Relaxed structures from a DFT study of Re on W's site in free-standing monolayer WSi2N4

They can include metastable forms and reference structures, such as a clean host or a free molecule. Learned potentials proposed many of the starting structures, and made any amorphous part.

A slab (N144ReSi72W35, net moment 1 μB), relaxed in rev-vdW-DF2:
252
Lattice="17.4433 0 0 -8.7216 15.1063 0 0 0 23" pbc="T T F"
N 1.453 0.839 8.01
N 4.361 0.839 8.008
N 7.268 0.839 8.007
N 10.175 0.839 8.007
N 13.083 0.839 8.008
N 15.99 0.839 8.01
N 0 3.353 8.017
N 2.907 3.357 8.008
N 5.814 3.357 8.007
N 8.722 3.357 8.006
N 11.629 3.357 8.007
N 14.536 3.357 8.008
N -1.453 5.873 8.008
N 1.453 5.873 8.008
N 4.361 5.875 8.007
N 7.268 5.875 8.006
N 10.175 5.875 8.006
N 13.082 5.875 8.007
N -2.907 8.392 8.006
N 0 8.392 8.006
N 2.907 8.392 8.006
N 5.815 8.393 8.007
N 8.722 8.393 8.007
N 11.629 8.392 8.007
N -4.362 10.911 8.008
N -1.454 10.91 8.006
N 1.454 10.91 8.006
N 4.362 10.911 8.008
N 7.268 10.91 8.008
N 10.175 10.91 8.008
N -5.818 13.43 8.016
N -2.909 13.428 8.008
N 0 13.428 8.006
N 2.909 13.428 8.008
N 5.818 13.43 8.017
N 8.722 13.429 8.01
Si 0 1.676 8.505
Si 2.909 1.68 8.504
Si 5.816 1.679 8.506
Si 8.722 1.679 8.505
Si 11.627 1.679 8.506
Si 14.534 1.679 8.504
Si -1.455 4.197 8.507
Si 1.455 4.197 8.507
Si 4.362 4.197 8.506
Si 7.269 4.197 8.505
Si 10.175 4.197 8.505
Si 13.081 4.197 8.506
Si -2.908 6.714 8.505
Si 0 6.714 8.506
Si 2.908 6.714 8.505
Si 5.815 6.714 8.505
Si 8.722 6.713 8.505
Si 11.628 6.714 8.505
Si -4.361 9.231 8.505
Si -1.454 9.232 8.505
Si 1.453 9.232 8.505
Si 4.361 9.231 8.505
Si 7.268 9.23 8.506
Si 10.175 9.23 8.506
Si -5.815 11.748 8.507
Si -2.907 11.749 8.506
Si 0 11.749 8.505
Si 2.907 11.749 8.506
Si 5.815 11.748 8.507
Si 8.722 11.747 8.504
Si -7.27 14.268 8.505
Si -4.36 14.268 8.507
Si -1.453 14.267 8.505
Si 1.453 14.267 8.505
Si 4.359 14.268 8.507
Si 7.27 14.268 8.505
N 2.904 1.676 10.249
N 5.815 1.678 10.249
N 8.722 1.68 10.248
N 11.628 1.678 10.249
N 14.54 1.676 10.249
N 4.36 4.197 10.249
N 7.268 4.196 10.248
N 10.176 4.196 10.248
N 13.083 4.197 10.249
N -2.907 6.714 10.248
N 0 6.716 10.249
N 2.907 6.714 10.248
N 5.815 6.713 10.248
N 8.722 6.715 10.248
N 11.628 6.713 10.248
N -4.361 9.232 10.248
N -1.454 9.231 10.248
N 1.454 9.231 10.248
N 4.361 9.232 10.248
N 7.267 9.232 10.249
N 10.176 9.232 10.249
N -2.906 11.748 10.249
N 0 11.75 10.248
N 2.906 11.749 10.249
N 8.722 11.754 10.248
N -1.454 14.267 10.248
N 1.454 14.267 10.248
N 0 1.676 10.258
N -1.454 4.195 10.25
N 1.454 4.195 10.25
N -5.816 11.75 10.25
N 5.816 11.75 10.25
N -7.27 14.268 10.258
N -4.362 14.268 10.25
N 4.362 14.268 10.25
N 7.269 14.268 10.258
Re 0 0 11.5
W 2.913 0.002 11.5
W 5.816 -0.001 11.5
W 8.722 0 11.5
W 11.627 -0.001 11.5
W 14.531 0.002 11.5
W 1.458 2.521 11.5
W 4.36 2.518 11.5
W 7.269 2.518 11.5
W 10.175 2.518 11.5
W 13.083 2.517 11.5
W 15.985 2.521 11.5
W -2.907 5.037 11.5
W 0 5.037 11.5
W 2.907 5.037 11.5
W 5.815 5.035 11.5
W 8.722 5.035 11.5
W 11.628 5.035 11.5
W -4.361 7.553 11.5
W -1.454 7.554 11.5
W 1.454 7.554 11.5
W 4.361 7.553 11.5
W 7.268 7.553 11.5
W 10.175 7.552 11.5
W -5.813 10.07 11.5
W -2.907 10.07 11.5
W 0 10.071 11.5
W 2.907 10.07 11.5
W 5.813 10.07 11.5
W 8.722 10.072 11.5
W -4.359 12.588 11.5
W -1.452 12.589 11.5
W 1.452 12.589 11.5
W 4.359 12.588 11.5
W 7.267 12.583 11.5
W 10.176 12.583 11.5
N 0 1.676 12.742
N -1.454 4.194 12.75
N 1.454 4.195 12.75
N -5.816 11.75 12.749
N 5.816 11.75 12.749
N -7.27 14.268 12.742
N -4.362 14.268 12.749
N 4.362 14.268 12.75
N 7.269 14.268 12.742
N 2.904 1.676 12.751
N 5.815 1.678 12.751
N 8.722 1.679 12.752
N 11.628 1.678 12.751
N 14.54 1.676 12.751
N 4.36 4.197 12.751
N 7.268 4.196 12.752
N 10.176 4.196 12.752
N 13.083 4.197 12.751
N -2.907 6.714 12.752
N 0 6.716 12.751
N 2.907 6.714 12.752
N 5.815 6.713 12.752
N 8.722 6.715 12.752
N 11.628 6.713 12.752
N -4.361 9.232 12.752
N -1.454 9.231 12.752
N 1.454 9.231 12.752
N 4.361 9.232 12.752
N 7.267 9.232 12.751
N 10.176 9.232 12.751
N -2.906 11.748 12.751
N 0 11.75 12.752
N 2.906 11.749 12.751
N 8.722 11.754 12.751
N -1.454 14.267 12.752
N 1.454 14.267 12.752
Si 0 1.676 14.495
Si 2.909 1.68 14.496
Si 5.816 1.679 14.494
Si 8.722 1.679 14.495
Si 11.627 1.679 14.494
Si 14.534 1.679 14.496
Si -1.455 4.197 14.493
Si 1.455 4.197 14.493
Si 4.362 4.197 14.494
Si 7.269 4.197 14.495
Si 10.175 4.196 14.495
Si 13.081 4.197 14.494
Si -2.908 6.714 14.495
Si 0 6.714 14.494
Si 2.908 6.714 14.495
Si 5.815 6.714 14.495
Si 8.722 6.713 14.495
Si 11.628 6.714 14.495
Si -4.361 9.231 14.495
Si -1.454 9.232 14.495
Si 1.453 9.232 14.495
Si 4.361 9.231 14.495
Si 7.268 9.23 14.494
Si 10.175 9.23 14.494
Si -5.815 11.748 14.493
Si -2.907 11.749 14.494
Si 0 11.749 14.495
Si 2.907 11.749 14.494
Si 5.815 11.748 14.493
Si 8.722 11.747 14.496
Si -7.27 14.268 14.495
Si -4.36 14.268 14.493
Si -1.453 14.267 14.495
Si 1.453 14.267 14.495
Si 4.359 14.268 14.493
Si 7.27 14.268 14.495
N 1.453 0.839 14.99
N 4.361 0.839 14.992
N 7.268 0.839 14.993
N 10.175 0.839 14.993
N 13.083 0.839 14.992
N 15.99 0.839 14.99
N 0 3.353 14.983
N 2.907 3.357 14.992
N 5.814 3.357 14.993
N 8.722 3.357 14.994
N 11.629 3.357 14.993
N 14.536 3.357 14.992
N -1.453 5.873 14.992
N 1.453 5.873 14.992
N 4.361 5.875 14.993
N 7.268 5.875 14.994
N 10.175 5.875 14.994
N 13.082 5.875 14.993
N -2.907 8.392 14.993
N 0 8.392 14.994
N 2.907 8.392 14.994
N 5.814 8.393 14.993
N 8.722 8.393 14.993
N 11.629 8.392 14.993
N -4.362 10.911 14.991
N -1.454 10.91 14.993
N 1.454 10.91 14.994
N 4.362 10.911 14.992
N 7.268 10.911 14.992
N 10.175 10.91 14.991
N -5.818 13.43 14.983
N -2.909 13.428 14.992
N 0 13.428 14.993
N 2.909 13.428 14.992
N 5.818 13.43 14.983
N 8.722 13.429 14.99

A slab (N144ReSi72W35, charge -1), relaxed in rev-vdW-DF2:
252
Lattice="17.4433 0 0 -8.7216 15.1063 0 0 0 23" pbc="T T F"
N 1.453 0.839 8.011
N 4.361 0.839 8.006
N 7.268 0.839 8.004
N 10.175 0.839 8.004
N 13.082 0.839 8.006
N 15.99 0.839 8.011
N 0 3.353 8.015
N 2.907 3.357 8.006
N 5.814 3.357 8.005
N 8.722 3.357 8.004
N 11.629 3.357 8.005
N 14.536 3.357 8.006
N -1.453 5.874 8.006
N 1.453 5.874 8.006
N 4.361 5.875 8.004
N 7.268 5.875 8.004
N 10.175 5.875 8.004
N 13.082 5.875 8.004
N -2.907 8.393 8.003
N 0 8.392 8.003
N 2.907 8.393 8.003
N 5.814 8.393 8.004
N 8.722 8.393 8.005
N 11.629 8.392 8.004
N -4.362 10.911 8.006
N -1.454 10.91 8.003
N 1.454 10.91 8.003
N 4.361 10.911 8.006
N 7.268 10.91 8.006
N 10.175 10.91 8.006
N -5.818 13.43 8.015
N -2.908 13.428 8.006
N 0 13.428 8.003
N 2.908 13.428 8.006
N 5.818 13.43 8.015
N 8.722 13.429 8.011
Si 0 1.676 8.515
Si 2.909 1.68 8.51
Si 5.816 1.679 8.512
Si 8.722 1.679 8.511
Si 11.628 1.679 8.512
Si 14.534 1.68 8.51
Si -1.455 4.197 8.513
Si 1.455 4.197 8.513
Si 4.362 4.197 8.512
Si 7.268 4.197 8.51
Si 10.175 4.196 8.51
Si 13.081 4.197 8.512
Si -2.908 6.714 8.51
Si 0 6.714 8.512
Si 2.908 6.715 8.51
Si 5.814 6.714 8.51
Si 8.722 6.713 8.51
Si 11.629 6.714 8.511
Si -4.361 9.231 8.51
Si -1.453 9.232 8.509
Si 1.453 9.232 8.509
Si 4.361 9.231 8.51
Si 7.268 9.23 8.512
Si 10.175 9.23 8.512
Si -5.814 11.748 8.513
Si -2.907 11.749 8.512
Si 0 11.749 8.509
Si 2.907 11.749 8.512
Si 5.814 11.748 8.513
Si 8.722 11.747 8.51
Si -7.27 14.268 8.516
Si -4.36 14.268 8.513
Si -1.453 14.267 8.51
Si 1.453 14.267 8.51
Si 4.36 14.268 8.513
Si 7.27 14.268 8.515
N 2.905 1.678 10.25
N 8.722 1.681 10.25
N 14.538 1.677 10.25
N 7.267 4.196 10.249
N 10.176 4.195 10.249
N -2.906 6.714 10.249
N 2.905 6.714 10.249
N 5.816 6.713 10.25
N 8.722 6.715 10.249
N 11.627 6.713 10.25
N -4.36 9.233 10.249
N -1.455 9.231 10.249
N 1.454 9.231 10.249
N 4.359 9.233 10.249
N 0 11.75 10.249
N 8.722 11.752 10.25
N -1.454 14.265 10.249
N 1.454 14.265 10.249
N 0 1.68 10.264
N 5.818 1.676 10.251
N 11.626 1.677 10.251
N -1.455 4.196 10.252
N 1.455 4.196 10.252
N 4.361 4.2 10.251
N 13.083 4.2 10.251
N 0 6.718 10.251
N 7.264 9.23 10.251
N 10.179 9.23 10.251
N -5.815 11.749 10.252
N -2.903 11.747 10.251
N 2.903 11.747 10.251
N 5.815 11.749 10.252
N -7.267 14.267 10.264
N -4.361 14.268 10.252
N 4.36 14.268 10.252
N 7.267 14.266 10.264
Re 0 0 11.5
W 2.917 0.006 11.5
W 8.722 0 11.5
W 14.526 0.006 11.5
W 1.464 2.523 11.5
W 4.361 2.518 11.5
W 7.269 2.519 11.5
W 10.174 2.519 11.5
W 13.082 2.518 11.5
W 15.98 2.523 11.5
W -2.906 5.039 11.5
W 0 5.039 11.5
W 2.906 5.04 11.5
W 5.816 5.036 11.5
W 8.722 5.035 11.5
W 11.627 5.036 11.5
W -4.361 7.553 11.5
W -1.455 7.556 11.5
W 1.455 7.556 11.5
W 4.361 7.553 11.5
W 7.268 7.552 11.5
W 10.175 7.552 11.5
W -5.81 10.07 11.5
W -2.906 10.069 11.5
W 0 10.071 11.5
W 2.906 10.069 11.5
W 5.81 10.07 11.5
W 8.722 10.071 11.5
W -4.358 12.587 11.5
W -1.451 12.588 11.5
W 1.451 12.588 11.5
W 4.358 12.587 11.5
W 7.268 12.577 11.5
W 10.175 12.577 11.5
W -2.904 15.103 11.5
W 2.904 15.103 11.5
N 0 1.68 12.737
N 5.818 1.676 12.749
N 11.626 1.676 12.749
N -1.455 4.196 12.748
N 1.455 4.196 12.748
N 4.361 4.2 12.749
N 13.083 4.2 12.749
N 0 6.718 12.749
N 7.264 9.23 12.749
N 10.179 9.23 12.749
N -5.815 11.749 12.748
N -2.903 11.747 12.749
N 2.903 11.747 12.749
N 5.815 11.749 12.748
N -7.267 14.267 12.737
N -4.361 14.268 12.748
N 4.36 14.268 12.748
N 7.267 14.266 12.737
N 2.905 1.678 12.75
N 8.722 1.681 12.75
N 14.538 1.677 12.75
N 7.267 4.196 12.751
N 10.176 4.195 12.751
N -2.906 6.714 12.751
N 2.905 6.714 12.751
N 5.816 6.713 12.75
N 8.722 6.715 12.751
N 11.627 6.713 12.75
N -4.36 9.233 12.751
N -1.455 9.231 12.751
N 1.454 9.231 12.751
N 4.359 9.233 12.751
N 0 11.75 12.751
N 8.721 11.752 12.75
N -1.454 14.265 12.751
N 1.454 14.265 12.751
Si 0 1.676 14.485
Si 2.909 1.68 14.491
Si 5.816 1.679 14.488
Si 8.722 1.679 14.49
Si 11.628 1.679 14.488
Si 14.534 1.68 14.491
Si -1.455 4.197 14.487
Si 1.455 4.197 14.487
Si 4.362 4.197 14.488
Si 7.268 4.196 14.49
Si 10.175 4.196 14.49
Si 13.081 4.197 14.488
Si -2.908 6.714 14.49
Si 0 6.714 14.488
Si 2.908 6.714 14.49
Si 5.814 6.714 14.49
Si 8.722 6.713 14.49
Si 11.629 6.714 14.49
Si -4.361 9.231 14.49
Si -1.453 9.232 14.491
Si 1.453 9.232 14.491
Si 4.361 9.231 14.49
Si 7.268 9.23 14.488
Si 10.175 9.23 14.488
Si -5.814 11.748 14.487
Si -2.907 11.749 14.488
Si 0 11.749 14.491
Si 2.907 11.749 14.488
Si 5.814 11.748 14.487
Si 8.722 11.747 14.491
Si -7.27 14.268 14.485
Si -4.36 14.268 14.487
Si -1.453 14.267 14.49
Si 1.453 14.267 14.49
Si 4.36 14.268 14.487
Si 7.27 14.268 14.485
N 1.453 0.839 14.989
N 4.361 0.839 14.994
N 7.268 0.839 14.996
N 10.175 0.839 14.996
N 13.082 0.839 14.994
N 15.99 0.839 14.989
N 0 3.353 14.985
N 2.907 3.357 14.994
N 5.814 3.357 14.995
N 8.722 3.357 14.996
N 11.629 3.357 14.995
N 14.536 3.357 14.994
N -1.453 5.874 14.994
N 1.453 5.874 14.994
N 4.361 5.875 14.996
N 7.268 5.875 14.996
N 10.175 5.875 14.996
N 13.082 5.875 14.996
N -2.907 8.393 14.997
N 0 8.392 14.997
N 2.907 8.393 14.997
N 5.814 8.392 14.996
N 8.722 8.393 14.995
N 11.629 8.392 14.996
N -4.362 10.911 14.994
N -1.454 10.91 14.997
N 1.454 10.91 14.997
N 4.361 10.911 14.995
N 7.268 10.91 14.994
N 10.175 10.91 14.994
N -5.818 13.43 14.985
N -2.908 13.428 14.994
N 0 13.428 14.997
N 2.908 13.428 14.995
N 5.818 13.43 14.985
N 8.722 13.429 14.989
